Relaxed surfaces of BaSrHfSnO6 (F-43m)

Miller indices refer to the conventional cell with roughly a = 8.3 Å. A slab's termination, or an adsorbate's site, needn't be the most stable one. Unless it was free, the lattice is the bulk crystal's, which may come from another functional.

A (210) slab (6 Ba, 6 Hf, 36 O, 6 Sn and 6 Sr atoms), relaxed in r2SCAN with the first 20 atoms held:
60
Lattice="8.2417 0 0 -4.1208 9.2145 0 0 0 25.9445" pbc="T T F"
O 2.06 3.689 11.586
O 6.181 3.683 11.597
Sn -2.06 8.293 11.592
O -0.006 8.293 11.592
Hf 2.06 8.293 11.592
O 4.127 8.293 11.592
O 2.06 0.916 12.51
O 6.181 0.927 12.516
Sr 0 5.529 12.513
Ba 4.121 5.529 12.513
O -0.006 2.764 13.434
Hf 2.06 2.764 13.434
O 4.127 2.764 13.434
Sn 6.181 2.764 13.434
O -2.06 7.374 13.429
O 2.06 7.369 13.44
Sr 0 0 14.356
Ba 4.121 0 14.356
O 2.06 4.613 14.359
O 6.181 4.602 14.353
O 4.16 0.68 7.601
O -0.028 0.776 7.621
Hf 2.078 1.012 8.044
Sn 6.181 1.005 8.058
O 2.151 5.849 8.124
O -2.155 5.926 8.132
Ba 0.052 7.146 8.698
O 2.154 2.639 8.947
Sr 4.074 7.101 8.905
O 6.068 2.671 8.996
Hf -2.066 4.704 9.629
O 2.146 8.973 9.559
O -2.105 9.096 9.563
Sn 2.064 4.665 9.704
O 0.005 4.573 9.834
O 4.117 4.604 9.929
Ba -0.024 1.983 10.777
Sr 4.158 2.176 10.844
O -2.022 6.421 10.817
O 2.017 6.407 10.849
O 1.974 1.681 15.19
O 6.269 1.652 15.174
Hf -2.073 6.377 15.259
Sn 2.072 6.427 15.276
O 0 6.504 15.258
O 4.126 6.517 15.313
O 2.073 8.254 16.297
O -2.094 8.326 16.359
Ba 0.033 3.774 16.609
Sr 4.023 3.852 16.723
Hf 6.168 1.07 17.031
Sn 2.072 0.999 17.064
O 2.06 5.674 17.187
O -2.014 5.797 17.2
O 4.146 0.567 17.316
O -0.037 0.728 17.382
Sr 0.012 7.312 17.564
O 6.003 2.834 17.726
Ba 4.124 7.301 17.836
O 2.164 2.743 17.872
